Relaxed crystal structures

ThIBr (P63/mmc), relaxed in rev-vdW-DF2:
{"group": "P6_3/mmc", "cell": {"a": 3.841, "c": 30.871}, "sites": [["Th", "2a", 0, 0, 0], ["Th", "2c", "1/3", "2/3", 0.25], ["I", "4f", "1/3", "2/3", 0.0754], ["Br", "4e", 0, 0, 0.1827]]}

Th2Pd (I4/mcm), relaxed in rev-vdW-DF2:
{"group": "I4/mcm", "cell": {"a": 7.307, "c": 5.893}, "sites": [["Th", "8h", 0.161, 0.661, 0], ["Pd", "4a", 0, 0, 0.25]]}

ThCl2 (R-3m), relaxed in rev-vdW-DF2:
{"group": "R-3m", "cell": {"a": 3.568, "c": 21.111}, "sites": [["Th", "3a", 0, 0, 0], ["Cl", "6c", 0, 0, 0.2378]]}

ThRh2Si2 (I4/mmm), relaxed in rev-vdW-DF2:
{"group": "I4/mmm", "cell": {"a": 4.108, "c": 10.105}, "sites": [["Th", "2a", 0, 0, 0], ["Rh", "4d", 0, 0.5, 0.25], ["Si", "4e", 0, 0, 0.3789]]}

Th2RuI2 (P-3m1), relaxed in rev-vdW-DF2:
{"group": "P-3m1", "cell": {"a": 4.122, "c": 11.173}, "sites": [["Ru", "1a", 0, 0, 0], ["Th", "2d", "1/3", "2/3", 0.1381], ["I", "2d", "2/3", "1/3", 0.3476]]}

ThCl2 (P-3m1), relaxed in rev-vdW-DF2:
{"group": "P-3m1", "cell": {"a": 3.569, "c": 7.003}, "sites": [["Th", "1a", 0, 0, 0], ["Cl", "2d", "1/3", "2/3", 0.2878]]}

ThCl2 (P-3m1), relaxed in r2SCAN+rVV10:
{"group": "P-3m1", "cell": {"a": 3.573, "c": 7.01}, "sites": [["Th", "1a", 0, 0, 0], ["Cl", "2d", "1/3", "2/3", 0.2876]]}

ThRu (Cmcm), relaxed in rev-vdW-DF2:
{"group": "Cmcm", "cell": {"a": 3.875, "b": 11.485, "c": 3.985}, "sites": [["Th", "4c", 0, 0.1375, 0.25], ["Ru", "4c", 0, 0.4069, 0.25]]}

ThPtSi (I41md), relaxed in rev-vdW-DF2:
{"group": "I4_1md", "cell": {"a": 4.146, "c": 14.809}, "sites": [["Th", "4a", 0, 0, 0], ["Pt", "4a", 0, 0, 0.585], ["Si", "4a", 0, 0, 0.4195]]}
